Relaxed structures from a DFT study of the reaction SiH2Cl2(g) → SiHCl2* + H* (dissociative adsorption) at the two atoms of one dimer (bare Si and bare Si) on clean Si(001)-2×1, strained by −1.5% in its plane

They can include metastable forms and reference structures, such as a clean host or a free molecule. Learned potentials proposed many of the starting structures, and made any amorphous part.

A slab (Cl2H34Si113), relaxed in r2SCAN+rVV10 with the first 64 atoms held:
149
Lattice="15.1441 0 0 0 15.1441 0 0 0 27.5" pbc="T T F"
H 1.893 0.771 6
H 5.679 0.771 6
H 9.465 0.771 6
H 13.251 0.771 6
H 1.893 3.015 6
H 5.679 3.015 6
H 9.465 3.015 6
H 13.251 3.015 6
H 1.893 4.557 6
H 5.679 4.557 6
H 9.465 4.557 6
H 13.251 4.557 6
H 1.893 6.801 6
H 5.679 6.801 6
H 9.465 6.801 6
H 13.251 6.801 6
H 1.893 8.343 6
H 5.679 8.343 6
H 9.465 8.343 6
H 13.251 8.343 6
H 1.893 10.587 6
H 5.679 10.587 6
H 9.465 10.587 6
H 13.251 10.587 6
H 1.893 12.129 6
H 5.679 12.129 6
H 9.465 12.129 6
H 13.251 12.129 6
H 1.893 14.373 6
H 5.679 14.373 6
H 9.465 14.373 6
H 13.251 14.373 6
Si 1.893 1.893 6.98
Si 5.679 1.893 6.98
Si 9.465 1.893 6.98
Si 13.251 1.893 6.98
Si 1.893 5.679 6.98
Si 5.679 5.679 6.98
Si 9.465 5.679 6.98
Si 13.251 5.679 6.98
Si 1.893 9.465 6.98
Si 5.679 9.465 6.98
Si 9.465 9.465 6.98
Si 13.251 9.465 6.98
Si 1.893 13.251 6.98
Si 5.679 13.251 6.98
Si 9.465 13.251 6.98
Si 13.251 13.251 6.98
Si 0 1.893 8.354
Si 3.786 1.893 8.354
Si 7.572 1.893 8.354
Si 11.358 1.893 8.354
Si 0 5.679 8.354
Si 3.786 5.679 8.354
Si 7.572 5.679 8.354
Si 11.358 5.679 8.354
Si 0 9.465 8.354
Si 3.786 9.465 8.354
Si 7.572 9.465 8.354
Si 11.358 9.465 8.354
Si 0 13.251 8.354
Si 3.786 13.251 8.354
Si 7.572 13.251 8.354
Si 11.358 13.251 8.354
Si 3.851 0 9.726
Si 7.555 0 9.725
Si 11.421 0 9.725
Si 15.127 0 9.726
Si 3.804 3.786 9.726
Si 7.512 3.786 9.727
Si 11.377 3.784 9.724
Si 15.08 3.787 9.727
Si 3.85 7.573 9.725
Si 7.556 7.572 9.724
Si 11.422 7.573 9.723
Si 15.125 7.572 9.725
Si 3.803 11.358 9.726
Si 7.512 11.358 9.727
Si 11.373 11.358 9.727
Si 15.078 11.358 9.727
Si 1.922 0 11.002
Si 1.866 3.788 11.004
Si 9.443 3.782 11.003
Si 1.92 7.571 10.999
Si 9.494 7.57 10.998
Si 1.864 11.358 11.002
Si 9.439 11.35 11.009
Si 9.492 15.142 11.002
Si 5.709 0.002 11.194
Si 13.281 0.002 11.193
Si 5.651 3.786 11.192
Si 13.22 3.788 11.197
Si 5.709 7.574 11.192
Si 13.279 7.571 11.194
Si 5.651 11.36 11.193
Si 13.219 11.356 11.196
Si 1.893 1.893 12.347
Si 9.465 1.89 12.349
Si 1.896 5.682 12.349
Si 9.473 5.677 12.337
Si 1.888 9.462 12.344
Si 9.467 13.249 12.345
Si 1.894 13.25 12.348
Si 9.465 9.456 12.352
Si 5.681 1.895 12.613
Si 13.249 1.894 12.614
Si 5.685 5.681 12.609
Si 13.242 5.682 12.618
Si 5.682 9.467 12.612
Si 13.239 9.461 12.615
Si 5.68 13.253 12.613
Si 13.25 13.253 12.612
Si 3.691 1.783 13.889
Si 11.259 1.785 13.893
Si 0.096 2.004 13.888
Si 7.668 2.012 13.894
Si 0.094 5.566 13.888
Si 7.687 5.579 13.858
Si 3.697 5.789 13.888
Si 11.252 5.807 13.898
Si 11.254 9.338 13.902
Si 3.688 9.358 13.88
Si 0.09 9.574 13.886
Si 7.675 9.574 13.882
Si 0.096 13.14 13.889
Si 7.672 13.147 13.887
Si 3.692 13.366 13.891
Si 11.261 13.368 13.889
Si 0.989 0 14.631
Si 8.563 0.008 14.631
Si 2.799 3.788 14.63
Si 10.369 3.795 14.624
Si 0.979 7.571 14.632
Si 2.794 11.362 14.625
Si 10.383 11.355 14.622
Si 8.502 7.575 14.733
Si 3.206 0.003 15.389
Si 10.777 0.003 15.389
Si 0.582 3.786 15.386
Si 8.154 3.805 15.37
Si 3.204 7.574 15.374
Si 10.774 7.572 15.43
Si 0.58 11.356 15.381
Si 8.17 11.362 15.366
H 5.588 9.661 16.504
Cl 7.091 7.266 17.11
Si 5.932 8.892 17.712
H 4.788 8.322 18.437
Cl 7.033 10.034 18.98

A slab (Cl2H34Si113), relaxed in r2SCAN+rVV10 with the first 64 atoms held:
149
Lattice="15.1441 0 0 0 15.1441 0 0 0 27.5" pbc="T T F"
H 1.893 0.771 6
H 5.679 0.771 6
H 9.465 0.771 6
H 13.251 0.771 6
H 1.893 3.015 6
H 5.679 3.015 6
H 9.465 3.015 6
H 13.251 3.015 6
H 1.893 4.557 6
H 5.679 4.557 6
H 9.465 4.557 6
H 13.251 4.557 6
H 1.893 6.801 6
H 5.679 6.801 6
H 9.465 6.801 6
H 13.251 6.801 6
H 1.893 8.343 6
H 5.679 8.343 6
H 9.465 8.343 6
H 13.251 8.343 6
H 1.893 10.587 6
H 5.679 10.587 6
H 9.465 10.587 6
H 13.251 10.587 6
H 1.893 12.129 6
H 5.679 12.129 6
H 9.465 12.129 6
H 13.251 12.129 6
H 1.893 14.373 6
H 5.679 14.373 6
H 9.465 14.373 6
H 13.251 14.373 6
Si 1.893 1.893 6.98
Si 5.679 1.893 6.98
Si 9.465 1.893 6.98
Si 13.251 1.893 6.98
Si 1.893 5.679 6.98
Si 5.679 5.679 6.98
Si 9.465 5.679 6.98
Si 13.251 5.679 6.98
Si 1.893 9.465 6.98
Si 5.679 9.465 6.98
Si 9.465 9.465 6.98
Si 13.251 9.465 6.98
Si 1.893 13.251 6.98
Si 5.679 13.251 6.98
Si 9.465 13.251 6.98
Si 13.251 13.251 6.98
Si 0 1.893 8.354
Si 3.786 1.893 8.354
Si 7.572 1.893 8.354
Si 11.358 1.893 8.354
Si 0 5.679 8.354
Si 3.786 5.679 8.354
Si 7.572 5.679 8.354
Si 11.358 5.679 8.354
Si 0 9.465 8.354
Si 3.786 9.465 8.354
Si 7.572 9.465 8.354
Si 11.358 9.465 8.354
Si 0 13.251 8.354
Si 3.786 13.251 8.354
Si 7.572 13.251 8.354
Si 11.358 13.251 8.354
Si 3.848 0 9.725
Si 7.554 0 9.726
Si 11.418 0 9.728
Si 15.124 0 9.726
Si 3.804 3.787 9.726
Si 7.51 3.786 9.727
Si 11.373 3.785 9.727
Si 15.079 3.786 9.726
Si 3.85 7.572 9.725
Si 7.556 7.573 9.725
Si 11.423 7.571 9.724
Si 15.127 7.572 9.726
Si 3.804 11.358 9.725
Si 7.512 11.358 9.727
Si 11.38 11.36 9.722
Si 15.081 11.358 9.726
Si 1.919 0 11.002
Si 9.489 0 11.008
Si 1.865 3.788 11.002
Si 9.438 3.789 11.008
Si 1.922 7.572 11.002
Si 9.495 7.572 10.998
Si 1.866 11.356 11.002
Si 9.446 11.357 11
Si 5.707 0.002 11.193
Si 13.278 0 11.195
Si 5.651 3.788 11.195
Si 13.22 3.785 11.194
Si 5.708 7.572 11.192
Si 13.281 7.571 11.194
Si 5.651 11.358 11.192
Si 13.222 11.356 11.194
Si 1.89 1.894 12.345
Si 1.893 5.68 12.348
Si 9.462 5.684 12.346
Si 1.896 9.464 12.349
Si 9.476 9.467 12.337
Si 9.461 13.246 12.348
Si 1.891 13.25 12.345
Si 9.461 1.893 12.352
Si 5.678 1.895 12.613
Si 13.247 1.893 12.615
Si 5.683 5.682 12.615
Si 13.247 5.677 12.613
Si 5.683 9.465 12.61
Si 13.247 9.463 12.613
Si 13.249 13.25 12.613
Si 5.675 13.252 12.609
Si 3.687 1.783 13.888
Si 11.257 1.781 13.895
Si 0.095 2.004 13.89
Si 7.663 2.011 13.896
Si 0.094 5.565 13.889
Si 7.681 5.584 13.879
Si 3.692 5.791 13.89
Si 11.256 5.792 13.887
Si 11.262 9.336 13.896
Si 3.696 9.356 13.891
Si 0.095 9.574 13.887
Si 7.691 9.568 13.854
Si 0.096 13.138 13.889
Si 7.661 13.141 13.888
Si 3.687 13.365 13.887
Si 11.258 13.355 13.889
Si 0.988 -0.001 14.628
Si 8.554 0.003 14.629
Si 2.797 3.788 14.629
Si 10.363 3.789 14.628
Si 0.986 7.57 14.629
Si 10.374 11.345 14.622
Si 2.797 11.359 14.626
Si 8.498 7.581 14.766
Si 3.206 0.001 15.387
Si 0.579 3.786 15.388
Si 8.149 3.801 15.379
Si 3.202 7.573 15.383
Si 10.794 7.559 15.411
Si 8.147 11.346 15.364
Si 0.581 11.355 15.386
Si 10.769 15.138 15.383
Cl 7.266 7.672 17.036
H 9.542 9.4 17.494
Si 8.419 8.902 18.296
H 7.483 9.912 18.807
Cl 9.096 7.732 19.81

A slab (Cl2H34Si113), relaxed in r2SCAN+rVV10 with the first 64 atoms held:
149
Lattice="15.1441 0 0 0 15.1441 0 0 0 27.5" pbc="T T F"
H 1.893 0.771 6
H 5.679 0.771 6
H 9.465 0.771 6
H 13.251 0.771 6
H 1.893 3.015 6
H 5.679 3.015 6
H 9.465 3.015 6
H 13.251 3.015 6
H 1.893 4.557 6
H 5.679 4.557 6
H 9.465 4.557 6
H 13.251 4.557 6
H 1.893 6.801 6
H 5.679 6.801 6
H 9.465 6.801 6
H 13.251 6.801 6
H 1.893 8.343 6
H 5.679 8.343 6
H 9.465 8.343 6
H 13.251 8.343 6
H 1.893 10.587 6
H 5.679 10.587 6
H 9.465 10.587 6
H 13.251 10.587 6
H 1.893 12.129 6
H 5.679 12.129 6
H 9.465 12.129 6
H 13.251 12.129 6
H 1.893 14.373 6
H 5.679 14.373 6
H 9.465 14.373 6
H 13.251 14.373 6
Si 1.893 1.893 6.98
Si 5.679 1.893 6.98
Si 9.465 1.893 6.98
Si 13.251 1.893 6.98
Si 1.893 5.679 6.98
Si 5.679 5.679 6.98
Si 9.465 5.679 6.98
Si 13.251 5.679 6.98
Si 1.893 9.465 6.98
Si 5.679 9.465 6.98
Si 9.465 9.465 6.98
Si 13.251 9.465 6.98
Si 1.893 13.251 6.98
Si 5.679 13.251 6.98
Si 9.465 13.251 6.98
Si 13.251 13.251 6.98
Si 0 1.893 8.354
Si 3.786 1.893 8.354
Si 7.572 1.893 8.354
Si 11.358 1.893 8.354
Si 0 5.679 8.354
Si 3.786 5.679 8.354
Si 7.572 5.679 8.354
Si 11.358 5.679 8.354
Si 0 9.465 8.354
Si 3.786 9.465 8.354
Si 7.572 9.465 8.354
Si 11.358 9.465 8.354
Si 0 13.251 8.354
Si 3.786 13.251 8.354
Si 7.572 13.251 8.354
Si 11.358 13.251 8.354
Si 3.85 -0.001 9.724
Si 7.557 0 9.726
Si 11.424 0 9.725
Si 15.127 0.001 9.727
Si 3.802 3.786 9.725
Si 7.508 3.786 9.725
Si 11.374 3.787 9.726
Si 15.08 3.786 9.725
Si 3.85 7.572 9.725
Si 7.553 7.573 9.725
Si 11.421 7.571 9.726
Si 15.127 7.572 9.725
Si 3.805 11.358 9.726
Si 7.509 11.358 9.726
Si 11.375 11.358 9.726
Si 15.081 11.359 9.725
Si 1.922 0.001 11.001
Si 9.497 0.002 11.003
Si 1.864 3.785 11.001
Si 9.436 3.79 11.002
Si 1.921 7.571 11.001
Si 9.49 7.573 11.001
Si 1.866 11.357 11
Si 9.437 11.36 11.005
Si 13.281 0.003 11.197
Si 5.649 3.786 11.192
Si 13.222 3.786 11.194
Si 5.708 7.571 11.193
Si 13.281 7.573 11.193
Si 5.651 11.354 11.195
Si 13.223 11.362 11.192
Si 5.708 15.14 11.19
Si 1.894 1.893 12.348
Si 9.471 1.898 12.345
Si 1.891 5.678 12.347
Si 9.456 5.684 12.349
Si 1.898 9.464 12.346
Si 9.468 9.463 12.347
Si 1.895 13.251 12.345
Si 9.468 13.253 12.352
Si 5.676 1.889 12.604
Si 13.25 1.896 12.618
Si 5.678 5.679 12.614
Si 13.252 5.679 12.611
Si 5.682 9.461 12.615
Si 13.256 9.468 12.608
Si 5.681 13.247 12.613
Si 13.252 13.254 12.616
Si 3.692 1.781 13.89
Si 11.258 1.794 13.898
Si 0.098 2.007 13.893
Si 7.667 1.99 13.87
Si 0.096 5.564 13.892
Si 7.66 5.557 13.9
Si 3.687 5.791 13.889
Si 11.257 5.802 13.878
Si 3.692 9.351 13.892
Si 11.268 9.359 13.883
Si 0.101 9.579 13.886
Si 7.674 9.559 13.892
Si 0.1 13.14 13.889
Si 7.668 13.125 13.894
Si 3.691 13.362 13.888
Si 11.264 13.371 13.897
Si 0.996 0.001 14.626
Si 2.798 3.785 14.63
Si 0.988 7.571 14.628
Si 8.563 7.554 14.648
Si 2.798 11.357 14.627
Si 10.375 11.362 14.629
Si 8.556 15.133 14.625
Si 10.37 3.803 14.651
Si 3.209 -0.001 15.388
Si 10.769 0.009 15.391
Si 0.584 3.785 15.394
Si 8.133 3.761 15.378
Si 3.203 7.571 15.389
Si 10.793 7.577 15.384
Si 8.16 11.344 15.388
Si 0.584 11.358 15.386
H 11.029 4.782 16.937
Si 10.376 4.726 18.271
Cl 8.803 6.026 18.311
H 9.889 3.372 18.58
Cl 11.759 5.283 19.659
